Relaxed structures: amorphous SiO2/HfO2 with an oxide layer of 50% Ba and 50% Zr

Each slab has the added oxide between SiO2 below and HfO2 above. Learned potentials melted, quenched and relaxed it. DFT then relaxed only its middle, for up to 12 steps.

A slab (Ba4Hf24O108Si24Zr4), relaxed in r2SCAN:
164
Lattice="10.5 0 0 0 10.5 0 0 0 29" pbc="T T F"
O 4.412 6.795 5.128
O 7.144 5.593 5.23
O 6.762 8.245 5.268
O 9.366 8.758 5.277
O 7.743 0.365 5.462
O 1.712 7.989 5.459
Si 6.051 6.814 5.643
O 9.973 4.476 5.711
O 1.966 5.513 5.664
Si 2.872 6.86 5.849
Si 7.913 9.271 5.857
O 7.751 3.126 6.007
Si 8.308 4.665 6.033
O 5.55 1.588 6.138
Si 0.274 8.526 6.096
Si 7.18 1.645 6.337
Si 0.908 4.649 6.57
O 0.64 10.018 6.588
O 3.124 0.401 6.689
O 1.903 3.441 7.093
Si 4.538 0.977 7.256
O 5.881 6.712 7.255
O 10.245 7.582 7.296
O 8.402 5.485 7.431
O 3.268 7.054 7.427
O 7.734 9.245 7.506
Si 1.796 0.036 7.559
O 4.245 4.676 7.631
O 7.498 1.3 7.915
O 0.429 5.288 8.003
Si 4.544 6.226 8.013
Si 3.195 3.532 8.105
Si 9.655 6.299 8.081
O 5.365 10.351 8.106
O 4.045 2.17 8.214
O 1.057 1.199 8.453
Si 6.973 10.341 8.464
O 2.264 9.379 8.604
O 4.834 6.146 9.591
O 9.377 6.699 9.63
O 2.976 3.787 9.73
Si 0.83 1.047 10.091
O 6.96 10.432 10.054
Si 2.056 8.983 10.153
O 9.884 1.636 10.538
O 4.902 1.925 10.517
O 1.816 7.48 10.457
O 0.852 10.014 10.618
Si 3.468 2.661 10.833
O 3.418 9.61 10.843
O 2.124 1.709 10.883
O 7.276 6.064 10.912
Si 6.137 1 11.019
Si 5.693 6.388 10.96
O 5.611 8.019 10.982
Si 8.781 6.609 11.145
O 7.321 1.986 11.523
Si 4.668 9.077 11.711
Si 8.869 1.482 11.821
Ba 2.263 5.772 12.015
O 8.906 7.966 12.041
O 5.429 0.002 12.087
O 9.587 5.553 12.109
O 5.038 5.54 12.161
O 3.642 3.238 12.33
O 8.682 10.452 12.282
O 9.458 2.358 13.007
O 4.039 8.454 13.046
Si 8.32 9.099 13.066
O 6.813 8.664 13.336
Ba 2.99 0.63 13.494
Si 10.033 5.819 13.69
O 0.677 6.915 13.801
Zr 4.919 4.07 13.856
O 0.201 4.387 14.132
O 6.944 4.068 14.629
Hf 5.38 8.095 14.573
O 8.895 9.389 14.623
O 5.001 2.213 14.721
Zr 8.725 3.166 14.666
O 5.292 5.961 14.796
O 8.822 6.022 14.764
O 3.189 4.46 14.951
O 1.52 2.061 15.099
O 7.869 1.346 15.204
O 4.991 9.845 15.46
O 2.175 9.852 15.5
O 3.577 7.694 15.673
Si 8.585 0.015 15.839
Hf 1.166 3.833 15.875
Zr 7.131 5.818 16.042
O 6.755 7.675 16.013
Ba 0.29 7.939 16.034
Hf 5.607 1.108 16.252
O 9.679 3.557 16.329
Hf 3.785 5.876 16.353
O 10.052 0.155 16.508
Hf 1.502 0.802 16.631
O 7.464 10.193 16.98
O 3.657 0.951 17.06
O 1.939 5.387 17.055
Hf 3.619 9.194 17.088
O 5.419 5.228 17.277
O 6.267 2.379 17.69
O 1.343 2.653 17.685
O 7.667 6.011 18.029
O 1.717 9.565 17.966
O 3.66 7.229 18.172
O 5.232 9.625 18.169
O 0.009 6.346 18.4
O 9.095 1.55 18.849
Hf 7.031 9.544 18.933
O 9.042 8.78 19.001
Zr 2.018 6.092 19.087
Hf 7.467 2.609 19.229
Hf 5.467 5.986 19.194
Ba 3.801 2.451 19.274
Hf 0.121 2.719 19.335
O 3.741 5.013 19.384
Hf 0.318 9.54 19.436
O 9.044 4.085 19.522
Hf 8.972 6.091 19.459
O 6.565 7.718 19.844
O 6.722 0.823 19.914
O 1.1 0.928 19.89
O 1.293 4.326 19.925
O 6.438 4.356 19.912
O 1.343 7.901 19.961
O 10.406 2.61 21.527
O 5.152 6.111 21.55
O 10.405 6.109 21.527
O 10.405 9.61 21.527
O 5.152 2.612 21.551
O 5.151 9.61 21.551
O 2.434 2.604 21.736
O 7.679 2.613 21.735
O 2.433 6.106 21.734
O 7.678 6.11 21.735
O 2.434 9.606 21.736
O 7.677 9.611 21.737
Hf 1.32 0.855 22.015
Hf 6.564 0.862 22.032
Hf 1.32 4.355 22.012
Hf 6.564 4.361 22.033
Hf 1.319 7.856 22.012
Hf 6.564 7.86 22.032
Hf 3.899 2.604 23.134
Hf 9.156 2.61 23.115
Hf 3.898 6.105 23.132
Hf 9.156 6.109 23.114
Hf 3.9 9.605 23.134
Hf 9.155 9.609 23.115
O 5.195 0.859 23.507
O 8.008 0.863 23.55
O 10.447 0.86 23.483
O 2.752 4.355 23.55
O 5.195 4.359 23.508
O 10.45 4.357 23.483
O 5.195 7.856 23.507
O 8.01 7.86 23.549
O 10.449 7.86 23.482
O 2.751 0.855 23.555
O 8.01 4.362 23.551
O 2.751 7.854 23.55

A slab (Ba4Hf24O108Si24Zr4), relaxed in r2SCAN:
164
Lattice="10.5 0 0 0 10.5 0 0 0 29" pbc="T T F"
O 4.008 6.889 5.085
O 0.987 2.714 5.223
O 1.86 5.415 5.212
O 1.375 8.033 5.269
O 0.278 0.039 5.416
O 5.607 4.732 5.455
O 6.736 7.254 5.47
O 9.162 8.438 5.623
Si 2.464 6.873 5.682
O 5.872 1.86 5.806
Si 0.933 4.253 5.845
Si 5.41 6.345 5.779
Si 0.179 8.973 5.922
O 9.908 4.815 5.95
Si 1.073 1.298 6.075
O 6.916 9.828 6.069
O 2.594 0.757 6.296
Si 6.163 3.413 6.273
O 7.766 3.491 6.291
Si 7.649 8.38 6.261
Si 6.219 0.589 6.803
Si 8.824 4.387 7.091
O 2.664 7.051 7.302
O 1.383 4.031 7.374
O 5.21 6.527 7.378
O 4.829 0.07 7.499
O 0.377 8.959 7.521
O 0.527 1.597 7.605
Si 3.307 0.58 7.751
O 5.564 3.476 7.773
O 8.032 5.595 7.771
O 7.292 1.156 7.915
O 7.77 8.082 7.871
Si 3.836 6.4 8.229
O 9.531 3.603 8.331
O 3.392 2.081 8.373
Si 0.557 3.048 8.353
O 3.46 4.846 8.352
Si 4.21 3.451 8.637
Si 8.123 6.825 8.742
O 2.446 10.055 8.713
Si 10.327 8.908 9.009
O 9.361 10.187 9.139
O 9.601 7.347 9.239
Si 7.906 0.418 9.337
O 4.02 6.755 9.799
O 0.933 3.259 9.91
O 7.103 6.841 9.95
O 7.013 9.657 9.938
O 4.439 3.883 10.266
O 0.647 8.523 10.389
O 8.038 1.551 10.47
Si 3.793 5.389 10.773
Si 7.13 8.259 10.807
O 2.195 5.301 10.851
O 10.235 5.654 10.96
Ba 3.209 9.322 11.008
Si 0.845 4.421 11.097
Si 10.152 7.324 11.172
O 8.632 8.068 11.533
O 5.787 8.167 11.637
Si 8.376 1.694 12.104
O 4.291 5.712 12.247
O 9.907 1.226 12.39
O 8.2 3.301 12.445
O 0.946 3.69 12.517
O 0.249 7.488 12.685
O 7.248 0.835 12.894
Ba 4.608 2.989 12.972
O 6.901 5.565 13.089
O 2.769 0.583 13.164
Zr 5.587 7.085 13.373
O 4.847 9.447 13.588
Zr 0.841 1.829 13.727
Si 7.738 4.304 13.672
Zr 9.254 8.018 14.085
O 7.158 8.106 14.127
Si 3.851 0.048 14.285
Ba 1.727 5.914 14.344
O 6.619 3.429 14.486
Hf 6.707 10.175 14.537
O 2.458 2.818 14.601
O 8.915 4.89 14.631
O 5.005 1.144 14.744
O 8.822 9.908 14.727
O 4.2 7.017 14.797
O 9.802 2.428 14.945
O 0.844 0.498 15.359
O 10.308 7.318 15.395
O 3.222 9.866 15.615
Zr 9.435 0.779 16.139
O 7.289 0.988 16.195
Si 2.595 3.187 16.206
O 5.945 9.252 16.227
Hf 6.042 2.801 16.322
O 4.161 3.704 16.285
O 1.267 4.18 16.306
Hf 9.589 4.088 16.41
Hf 4.25 8.062 16.575
O 7.52 3.877 17.099
Hf 1.833 10.382 17.112
O 2.516 1.928 17.276
O 9.766 2.34 17.537
O 2.433 8.49 17.508
O 4.491 6.368 17.616
O 10.308 9.969 17.562
O 5.239 1.613 17.776
O 9.806 5.517 17.775
Hf 6.293 10.3 18.052
O 4.745 9.084 18.298
O 7.601 8.679 18.511
O 2.146 4.473 18.934
Ba 7.34 6.086 18.942
O 7.916 0.683 18.997
O 2.556 0.158 19.072
Hf 3.86 1.865 19.245
Hf 0.571 5.611 19.29
Hf 3.755 5.571 19.327
Hf 9.282 9.266 19.282
Hf 9.282 2.04 19.459
Hf 3.25 8.712 19.535
O 2.187 6.974 19.615
O 4.738 3.793 19.799
O 10.031 7.467 19.823
O 5.065 0.474 19.948
O 10.09 3.892 19.949
O 10.319 0.473 19.966
O 4.787 7.293 20.031
O 8.864 2.123 21.549
O 8.868 5.625 21.546
O 8.864 9.134 21.547
O 3.614 2.12 21.561
O 3.614 5.619 21.561
O 3.61 9.127 21.561
O 0.896 5.622 21.748
O 6.142 5.625 21.747
O 6.14 9.124 21.748
O 0.896 2.124 21.752
O 6.142 2.122 21.755
O 0.893 9.126 21.754
Hf 5.025 0.373 22.044
Hf 10.279 0.376 22.034
Hf 5.028 3.872 22.041
Hf 10.281 3.872 22.032
Hf 5.027 7.373 22.041
Hf 10.283 7.374 22.03
Hf 2.365 2.121 23.147
Hf 7.619 2.122 23.137
Hf 2.364 5.619 23.145
Hf 7.618 5.625 23.131
Hf 2.363 9.123 23.147
Hf 7.617 9.125 23.133
O 3.661 0.372 23.522
O 8.913 0.376 23.51
O 3.662 3.869 23.517
O 8.912 3.875 23.502
O 3.662 7.372 23.517
O 8.915 7.377 23.499
O 1.218 0.374 23.568
O 6.471 0.371 23.566
O 1.217 3.873 23.568
O 6.473 3.877 23.562
O 1.22 7.371 23.562
O 6.473 7.375 23.561

A slab (Ba4Hf24O108Si24Zr4), relaxed in r2SCAN:
164
Lattice="10.5 0 0 0 10.5 0 0 0 29" pbc="T T F"
O 7.545 0.778 5.006
O 10.329 0.141 5.122
O 1.851 8.677 5.234
O 4.796 1.503 5.35
O 2.276 0.732 5.5
O 6.737 3.185 5.518
O 2.401 5.958 5.452
Si 8.825 0.057 5.735
O 4.416 7.71 5.735
O 8.548 8.969 5.73
Si 6.364 1.635 5.763
Si 1.202 10.078 5.827
O 6.147 5.694 5.93
Si 2.773 7.508 5.888
O 2.776 3.269 6.01
Si 3.366 1.736 6.117
Si 2.027 4.667 6.42
O 0.393 4.509 6.466
Si 6.69 4.343 6.631
O 9.346 6.672 6.671
Si 5.548 6.995 6.692
Si 8.456 7.984 6.995
O 8.212 4.478 7.173
O 6.854 7.806 7.204
O 8.913 0.657 7.267
O 6.475 1.238 7.346
Si 9.656 5.201 7.282
O 0.888 9.844 7.418
O 2.497 7.604 7.487
O 3.584 1.217 7.633
O 5.593 3.934 7.773
O 2.55 5.073 7.908
O 4.798 6.534 8.052
Si 7.773 1.135 8.329
O 9.142 8.653 8.3
Si 3.217 6.475 8.398
Si 0.05 9.358 8.72
O 10.115 5.268 8.829
O 8.197 2.553 8.968
Si 3.868 1.014 9.203
O 0.513 2.855 9.183
O 10.388 0.3 9.447
Si 5.262 3.669 9.364
O 7.491 0.186 9.601
O 5.037 2.087 9.613
O 4.422 10.052 9.55
O 0.653 8.407 9.874
O 2.439 1.235 9.955
Si 0.851 1.481 9.988
Si 0.126 4.22 9.958
O 3.959 4.335 9.952
O 2.985 6.595 9.98
O 6.618 4.24 10.152
Si 7.898 3.254 10.394
Ba 7.765 6.863 10.36
O 5.783 8.036 10.644
O 1.361 4.708 10.834
O 9.222 4.084 10.851
Si 2.956 5.221 10.923
Si 4.963 9.339 10.944
Si 7.332 0.536 11.21
O 0.261 1.741 11.471
O 7.458 2.156 11.472
Si 0.445 8.249 11.532
O 5.938 10.465 11.706
O 9.566 7.542 11.869
O 3.66 9.191 11.892
O 8.621 10.496 11.999
O 1.704 7.428 12.144
O 0.545 9.758 12.205
Si 10.106 0.568 12.434
O 3.413 5.059 12.416
Si 2.978 8.125 12.92
O 4.134 7.192 13.603
O 10.13 1.232 13.864
Ba 1.03 3.857 13.95
O 2.437 1.707 14.144
O 5.23 3.356 14.079
O 2.359 8.901 14.179
Hf 4.575 5.263 14.475
Ba 7.781 2.746 14.896
Ba 8.583 7.709 14.938
Zr 1.441 0.143 14.988
Zr 4.149 2.073 15.208
O 6.205 8.677 15.216
O 3.15 4.271 15.405
O 9.867 5.076 15.372
O 6.388 5.384 15.362
Zr 4.358 8.568 15.474
O 10.185 9.927 15.583
O 5.967 1.081 15.682
O 3.364 10.486 15.745
O 4.043 6.685 16.19
O 1.201 1.146 17.002
O 8.351 1.218 17.143
O 3.942 1.974 17.202
O 8.161 3.871 17.244
O 1.192 6.467 17.169
O 8.312 6.507 17.208
Hf 6.618 0.054 17.297
O 1.187 3.903 17.256
O 8.198 9.18 17.28
Zr 2.863 5.221 17.369
Hf 6.658 5.244 17.388
Hf 10.028 5.232 17.359
O 1.42 9.237 17.428
O 4.733 9.401 17.45
O 4.824 4.398 17.498
Hf 9.962 10.426 17.533
Hf 2.935 0.125 17.817
O 6.312 1.509 18.666
O 6.327 6.758 18.71
Hf 1.176 2.638 18.84
Hf 8.238 2.581 18.819
Hf 4.697 2.864 18.85
O 3.134 6.762 18.803
Hf 1.262 7.781 18.8
Hf 8.245 7.848 18.815
O 10.014 1.447 19.001
O 9.995 6.724 18.995
Hf 4.758 8.001 18.951
O 9.915 3.976 19.208
O 2.915 4.053 19.232
O 9.951 9.227 19.226
O 2.829 1.469 19.285
O 6.557 3.99 19.29
O 6.516 9.258 19.294
O 3.033 9.246 19.373
O 1.22 2.863 20.959
O 4.721 2.863 20.956
O 8.224 2.865 20.954
O 1.213 8.114 20.951
O 4.722 8.113 20.951
O 8.232 8.115 20.951
O 1.22 0.141 21.145
O 4.722 0.138 21.147
O 8.223 0.141 21.142
O 1.219 5.389 21.147
O 4.72 5.388 21.148
O 8.221 5.391 21.143
Hf 2.968 4.274 21.441
Hf 6.471 4.274 21.438
Hf 9.969 4.272 21.439
Hf 2.969 9.527 21.434
Hf 6.474 9.526 21.433
Hf 9.972 9.522 21.436
Hf 1.22 1.607 22.541
Hf 4.722 1.61 22.538
Hf 8.223 1.608 22.536
Hf 1.218 6.861 22.535
Hf 4.721 6.86 22.535
Hf 8.223 6.86 22.534
O 2.971 2.903 22.914
O 6.473 2.902 22.909
O 9.967 2.9 22.912
O 2.967 8.153 22.902
O 6.474 8.153 22.903
O 9.972 8.152 22.914
O 2.971 0.461 22.962
O 6.473 0.461 22.961
O 9.971 0.457 22.963
O 2.969 5.714 22.963
O 6.471 5.713 22.961
O 9.968 5.709 22.963

A slab (Ba4Hf24O108Si24Zr4), relaxed in r2SCAN:
164
Lattice="10.5 0 0 0 10.5 0 0 0 29" pbc="T T F"
O 3.939 5.173 5.118
O 6.318 6.711 5.095
O 1.421 1.264 5.349
O 8.316 8.392 5.274
O 9.181 1.003 5.415
O 1.202 4.577 5.414
O 0.269 9.429 5.55
O 3.978 0.631 5.55
O 8.992 4.563 5.612
O 10.44 6.802 5.621
O 5.67 9.144 5.582
O 6.534 1.057 5.774
Si 5.37 5.598 5.787
Si 0.126 0.5 5.933
O 6.305 4.277 5.943
Si 6.825 8.054 5.856
Si 2.709 4.539 6.006
Si 9.786 8.22 5.98
Si 10.389 5.257 6.094
Si 5.329 0.082 6.224
Si 2.78 1.459 6.218
O 3.137 3.019 6.303
Si 7.97 1.132 6.497
Si 7.769 4.099 6.602
O 8.038 2.604 7.132
O 4.993 6.322 7.188
O 2.613 5.385 7.39
O 0.086 0.824 7.545
O 7.034 8.044 7.485
O 9.595 8.329 7.596
O 8.042 10.459 7.609
O 2.591 0.856 7.719
O 10.423 5.112 7.729
O 5.168 0.045 7.847
O 7.86 4.992 7.951
Si 3.793 6.082 8.231
Si 8.206 8.943 8.174
Si 1.27 0.757 8.646
Si 9.235 4.966 8.821
O 3.315 7.523 8.85
O 1.479 9.658 9.096
O 4.416 2.12 9.215
O 4.306 4.929 9.283
Si 4.939 0.567 9.354
Si 2.753 8.831 9.696
O 8.201 8.922 9.737
O 9.835 3.956 9.939
O 8.83 6.205 9.858
O 1.011 1.547 10.022
Si 4.101 3.499 10.029
O 3.903 9.962 9.986
O 6.296 0.58 10.237
O 2.563 3.469 10.504
O 2.247 8.207 11.11
O 6.869 4.997 11.218
O 0.902 5.916 11.158
Si 1.666 2.383 11.289
Si 10.391 4.647 11.33
Si 8.083 6.027 11.313
Si 8.607 8.789 11.268
O 4.947 3.341 11.374
O 10.171 8.366 11.522
Si 6.926 0.769 11.748
Si 1.026 7.408 11.821
O 8.329 10.294 11.846
O 7.315 2.38 11.93
O 7.75 7.523 11.857
O 0.563 3.371 12.063
Si 6.343 3.704 12.084
O 9.189 5.244 12.257
O 2.224 1.523 12.499
O 5.976 0.277 12.885
O 1.261 7.442 13.398
Ba 0.44 10.214 13.382
O 5.966 4.181 13.554
O 3.167 5.524 14.326
Ba 4.309 0.902 14.418
Ba 1.553 3.502 14.694
O 2.519 9.419 14.97
O 10.102 1.314 15.145
Zr 4.984 5.12 15.065
O 7.015 6.342 15.053
Hf 2.573 7.444 15.085
O 8.773 9.545 15.097
O 7.609 2.952 15.339
Zr 8.21 1.135 15.74
O 4.34 3.359 15.904
Hf 7.96 7.994 15.922
O 6.316 0.014 15.957
Zr 8.119 4.804 15.955
O 9.34 6.54 16.034
O 4.449 6.979 15.961
O 10.082 3.946 16.119
O 1.322 7.252 16.543
Ba 0.626 10.083 16.93
O 6.176 4.918 17.04
O 6.617 8.301 17.426
O 3.896 1.248 17.682
O 8.918 1.528 17.691
O 9.23 8.357 17.745
Hf 5.467 10.267 17.729
Hf 5.019 3.245 17.839
O 6.34 1.672 17.908
Hf 10.416 6.538 17.857
Hf 5.151 6.84 17.908
O 4.051 8.633 17.941
Hf 10.234 3.188 17.954
O 8.774 4.968 17.959
O 3.842 5.145 17.951
O 1.333 2.079 18.098
O 0.929 4.784 18.453
O 1.612 7.076 19.145
O 1.687 10.126 19.201
O 6.807 10.142 19.23
Hf 2.766 1.333 19.329
O 6.772 6.713 19.314
Hf 7.766 1.495 19.405
O 6.644 3.457 19.417
Hf 8.096 8.547 19.377
Zr 2.616 5.248 19.464
Hf 2.863 8.611 19.555
O 3.725 3.233 19.663
Hf 7.755 5.04 19.68
O 9.266 3.19 19.82
O 4.104 6.803 19.838
O 9.374 6.767 19.814
O 4.166 10.328 19.88
O 9.154 10.281 19.874
O 0.7 1.522 21.428
O 5.951 1.523 21.43
O 0.701 5.032 21.426
O 5.951 5.028 21.43
O 0.702 8.53 21.427
O 5.951 8.529 21.43
O 3.423 1.533 21.624
O 8.673 1.534 21.624
O 3.424 5.032 21.625
O 8.672 5.032 21.622
O 3.423 8.531 21.623
O 8.675 8.531 21.623
Hf 4.538 3.283 21.916
Hf 9.786 3.284 21.913
Hf 4.538 6.783 21.913
Hf 9.789 6.782 21.911
Hf 4.539 10.282 21.913
Hf 9.789 10.282 21.911
Hf 1.953 1.529 23.012
Hf 7.203 1.53 23.014
Hf 1.952 5.031 23.012
Hf 7.203 5.031 23.015
Hf 1.953 8.53 23.012
Hf 7.205 8.53 23.014
O 0.66 3.283 23.382
O 3.1 3.281 23.44
O 5.91 3.281 23.388
O 8.351 3.283 23.44
O 0.659 6.783 23.384
O 3.1 6.781 23.438
O 5.91 6.785 23.386
O 8.352 6.78 23.438
O 0.659 10.282 23.384
O 3.1 10.281 23.437
O 5.91 10.283 23.386
O 8.351 10.281 23.436

A slab (Ba4Hf24O108Si24Zr4), relaxed in r2SCAN:
164
Lattice="10.5 0 0 0 10.5 0 0 0 30" pbc="T T F"
O 1.486 5.811 5.392
O 2.027 2.975 5.648
O 1.448 0.438 5.686
O 0.643 8.482 5.748
O 9.312 0.175 6.067
O 3.98 1.221 6.063
O 10.128 4.132 6.145
Si 1.259 4.335 6.105
O 6.756 0.891 6.229
Si 1.515 7.2 6.301
O 5.111 9.277 6.31
Si 0.287 9.986 6.308
Si 2.407 1.551 6.382
O 3.102 7.544 6.515
Si 5.26 0.381 6.634
Si 8.188 0.898 7.041
Si 4.492 8.036 7.193
O 7.865 5.227 7.322
O 8.543 2.497 7.368
Si 9.067 4.085 7.4
O 5.612 6.841 7.388
O 1.867 4.511 7.608
O 0.76 6.857 7.707
O 0.387 9.993 7.931
O 2.063 1.444 8.012
O 5.217 0.581 8.235
Si 6.961 6.324 8.187
O 8.077 10.421 8.386
Si 0.943 5.465 8.528
O 7.754 7.709 8.62
O 4.125 8.691 8.65
O 10.018 4.666 8.651
Si 0.948 0.635 8.932
Si 7.722 9.157 9.319
Si 4.861 9.972 9.343
O 6.595 5.528 9.556
O 0.04 1.646 9.838
O 1.582 5.722 9.97
O 6.264 9.439 9.966
O 1.733 10.203 10.035
O 4.167 0.21 10.58
O 8.696 9.243 10.609
O 0.212 7.782 10.956
Si 2.684 0.286 11.218
Si 6.917 5.716 11.152
O 8.098 6.83 11.188
Si 0.994 6.415 11.295
Si 0.446 1.757 11.481
O 2.1 1.776 11.473
Si 9.189 7.959 11.498
O 7.454 4.346 11.881
O 10.273 5.6 11.976
O 5.634 6.208 11.957
Ba 7.441 0.721 12.196
O 0.113 3.161 12.202
O 10.256 0.627 12.329
O 2.166 6.48 12.384
O 2.674 10.062 12.66
Si 10.346 4.45 13.084
O 9.194 8.203 13.093
O 4.179 8.099 13.258
O 5.234 0.132 13.385
Si 7.457 4.049 13.525
Si 4.002 9.656 13.616
O 7.08 2.555 13.823
Zr 5.242 6.583 13.891
O 9.04 4.326 14.006
Si 2.065 6.212 13.981
O 0.967 4.962 14.186
O 6.637 5.151 14.343
O 6.724 8.024 14.386
Si 8.266 8.594 14.404
O 8.324 10.181 14.481
O 3.43 5.53 14.554
Ba 0.605 10.233 14.644
O 1.645 7.527 14.806
O 3.462 9.736 15.154
Ba 6.011 1.111 15.706
O 8.764 7.786 15.731
O 4.855 7.306 16.058
O 5.066 4.01 16.338
Zr 2.922 8.12 16.416
Zr 3.149 4.515 16.614
Ba 9.851 5.506 16.564
Zr 6.742 7.787 16.612
O 2.075 2.977 16.913
O 2.085 6.192 17.043
O 7.366 3.038 17.127
O 7.178 5.767 17.096
O 1.75 9.512 17.075
O 6.931 9.639 17.104
Si 6.404 4.32 17.152
O 3.37 4.519 18.718
O 6.001 7.785 18.737
O 3.303 7.986 18.681
O 0.717 0.973 18.792
O 5.995 1 18.849
O 5.994 4.41 18.773
O 0.778 4.512 18.829
O 8.462 7.822 18.841
O 3.231 0.948 18.901
O 8.49 0.92 18.933
O 0.745 7.883 18.916
Hf 1.907 2.615 19.017
O 8.538 4.502 19.026
Hf 1.872 9.748 19.085
Hf 7.187 9.75 19.127
Hf 7.291 2.585 19.23
Hf 1.895 6.235 19.213
Hf 7.253 6.173 19.362
Hf 4.572 7.941 20.326
Hf 4.585 0.946 20.368
Hf 9.887 0.938 20.398
Hf 4.575 4.401 20.41
Hf 9.841 7.953 20.398
Hf 9.943 4.428 20.451
O 5.705 9.649 20.524
O 0.519 2.687 20.58
O 5.752 2.73 20.633
O 0.469 9.706 20.607
O 5.717 6.145 20.668
O 0.483 6.187 20.715
O 3.2 2.765 20.762
O 3.208 6.208 20.794
O 3.209 9.624 20.797
O 8.451 9.647 20.821
O 8.501 2.671 20.874
O 8.479 6.243 20.926
O 4.357 0.937 22.524
O 9.603 0.947 22.512
O 4.361 4.44 22.522
O 9.605 4.444 22.516
O 4.361 7.932 22.527
O 9.608 7.941 22.517
O 1.83 0.932 22.708
O 7.076 0.947 22.716
O 1.83 4.432 22.71
O 7.078 4.449 22.721
O 1.834 7.931 22.715
O 7.079 7.944 22.72
Hf 2.946 2.684 23.002
Hf 8.192 2.697 23.001
Hf 2.948 6.18 23.005
Hf 8.194 6.196 23.005
Hf 2.946 9.683 23.007
Hf 8.191 9.696 22.999
Hf 0.356 0.935 24.096
Hf 5.608 0.942 24.11
Hf 0.358 4.433 24.1
Hf 5.607 4.442 24.112
Hf 0.359 7.933 24.101
Hf 5.609 7.94 24.114
O 1.506 2.681 24.523
O 4.313 2.692 24.479
O 6.756 2.694 24.532
O 9.564 2.692 24.473
O 1.503 6.18 24.524
O 4.311 6.184 24.487
O 6.756 6.196 24.538
O 9.562 6.191 24.478
O 1.501 9.682 24.524
O 4.31 9.689 24.486
O 6.753 9.694 24.529
O 9.561 9.696 24.471

A slab (Ba4Hf24O108Si24Zr4), relaxed in r2SCAN:
164
Lattice="10.5 0 0 0 10.5 0 0 0 30" pbc="T T F"
O 3.78 10.468 5.4
O 1.109 0.936 5.479
O 9.047 0.356 5.69
O 6.567 9.819 5.659
O 8.426 7.992 5.817
Si 2.573 0.771 6.16
Si 8.095 9.594 6.191
Si 10.237 1.318 6.314
O 10.096 2.97 6.324
O 6.473 6.124 6.316
Si 5.128 10.182 6.324
O 3.135 2.263 6.498
O 8.878 5.301 6.563
Si 7.968 6.648 6.673
O 5.051 3.951 6.844
O 5.435 1.147 7.006
O 4.681 8.892 7.21
Si 4.541 2.48 7.294
Si 9.962 4.317 7.286
Si 5.628 5.337 7.467
O 0.673 5.413 7.566
O 2.347 10.496 7.595
O 8.275 9.634 7.804
O 10.433 0.871 7.869
O 2.32 7.533 7.984
O 4.578 6.407 8.074
O 7.896 7.128 8.242
Si 3.906 7.888 8.223
O 10.276 7.886 8.447
Si 0.96 6.769 8.46
Si 1.273 0.52 8.7
O 9.624 3.639 8.733
O 6.603 4.826 8.665
Si 8.754 8.41 8.756
O 4.354 2.448 8.901
O 1.743 2.08 9.008
Si 3.022 2.681 9.784
O 4.162 8.327 9.755
O 1.063 6.246 9.993
O 2.759 4.234 10.142
Si 6.776 5.065 10.228
O 1.447 10.326 10.152
Si 9.38 3.516 10.318
O 8.587 8.9 10.278
O 6.668 6.626 10.633
O 8.258 4.611 10.692
Si 1.464 4.933 10.832
O 8.95 2.114 11.016
O 0.302 3.828 10.971
O 3.137 1.802 11.142
O 5.643 4.273 11.081
Si 3.993 8.331 11.354
Si 2.332 0.406 11.45
O 3.55 9.844 11.71
O 3.006 7.226 11.923
Si 8.557 9.301 11.879
O 7.599 0.178 12.091
Si 6.616 7.052 12.189
O 5.352 8.103 12.238
Si 8.148 1.718 12.384
O 1.659 5.219 12.397
O 9.946 9.593 12.537
O 6.971 2.797 12.647
O 7.83 8.015 12.619
Si 5.922 4.07 12.692
O 1.557 0.668 12.799
O 6.496 5.666 13.077
Si 2.167 6.572 13.183
O 0.938 7.54 13.531
O 4.772 3.739 13.698
O 8.958 1.749 13.809
Ba 2.315 3.089 14.015
Zr 0.932 9.503 14.007
Ba 5.35 10.303 13.964
O 2.849 6 14.488
O 2.95 9.426 14.484
O 8.135 10.092 15.009
Si 8.345 1.189 15.25
O 6.822 1.749 15.534
Ba 4.971 6.011 15.748
O 5.899 8.428 15.656
O 1.737 1.071 15.802
O 0.746 9.095 15.922
O 0.856 3.836 16.021
Ba 0.804 6.412 16.405
O 9.318 1.378 16.509
Zr 7.491 8.935 16.528
Zr 2.65 9.703 16.479
O 4.278 0.657 16.988
Zr 0.717 2.236 17.009
O 4.498 3.792 17.026
Hf 5.577 2.158 17.126
O 8.522 7.381 17.054
O 3.247 7.833 17.066
O 7.157 1.981 18.428
O 7.408 9.595 18.473
O 2.099 9.863 18.544
O 2.241 2.422 18.572
O 2.378 5.791 18.684
O 10.115 2.229 18.817
O 4.951 5.94 18.791
O 10.198 6.154 18.791
O 9.95 9.498 18.855
Hf 3.611 4.178 19.019
Hf 3.594 7.547 19.031
O 4.66 9.382 19.002
Hf 8.758 0.737 19.087
O 4.77 2.357 19.082
Hf 9.009 7.702 19.051
Hf 3.532 0.678 19.261
O 7.322 7.509 20.108
O 7.288 4.206 20.21
Hf 0.934 5.829 20.32
O 2.065 7.764 20.315
Hf 6.149 9.398 20.334
Hf 0.926 9.517 20.327
Hf 0.884 2.519 20.387
Hf 6.345 2.467 20.382
Hf 6.183 5.817 20.427
O 2.182 4.111 20.496
O 7.415 0.652 20.595
O 2.117 0.735 20.675
O 4.882 0.593 20.846
O 10.056 0.678 20.806
O 4.798 4.208 20.795
O 4.876 7.644 20.837
O 10.092 7.746 20.834
O 10.218 4.185 20.866
O 0.766 2.424 22.477
O 6.019 2.424 22.482
O 0.769 5.92 22.475
O 6.018 5.925 22.483
O 0.768 9.421 22.476
O 6.022 9.421 22.481
O 3.494 2.426 22.678
O 8.739 2.425 22.67
O 3.492 5.927 22.677
O 8.742 5.927 22.669
O 3.491 9.428 22.678
O 8.743 9.425 22.671
Hf 4.607 0.676 22.97
Hf 9.857 0.676 22.958
Hf 4.608 4.178 22.967
Hf 9.856 4.176 22.956
Hf 4.606 7.678 22.969
Hf 9.858 7.676 22.957
Hf 2.02 2.425 24.063
Hf 7.273 2.423 24.064
Hf 2.019 5.923 24.063
Hf 7.275 5.926 24.064
Hf 2.018 9.424 24.064
Hf 7.275 9.422 24.064
O 0.727 0.675 24.431
O 5.981 0.674 24.439
O 0.726 4.176 24.431
O 5.98 4.178 24.439
O 0.726 7.675 24.431
O 5.979 7.68 24.439
O 3.167 0.676 24.494
O 8.422 0.674 24.486
O 3.168 4.176 24.491
O 8.421 4.176 24.483
O 3.166 7.676 24.492
O 8.423 7.674 24.487
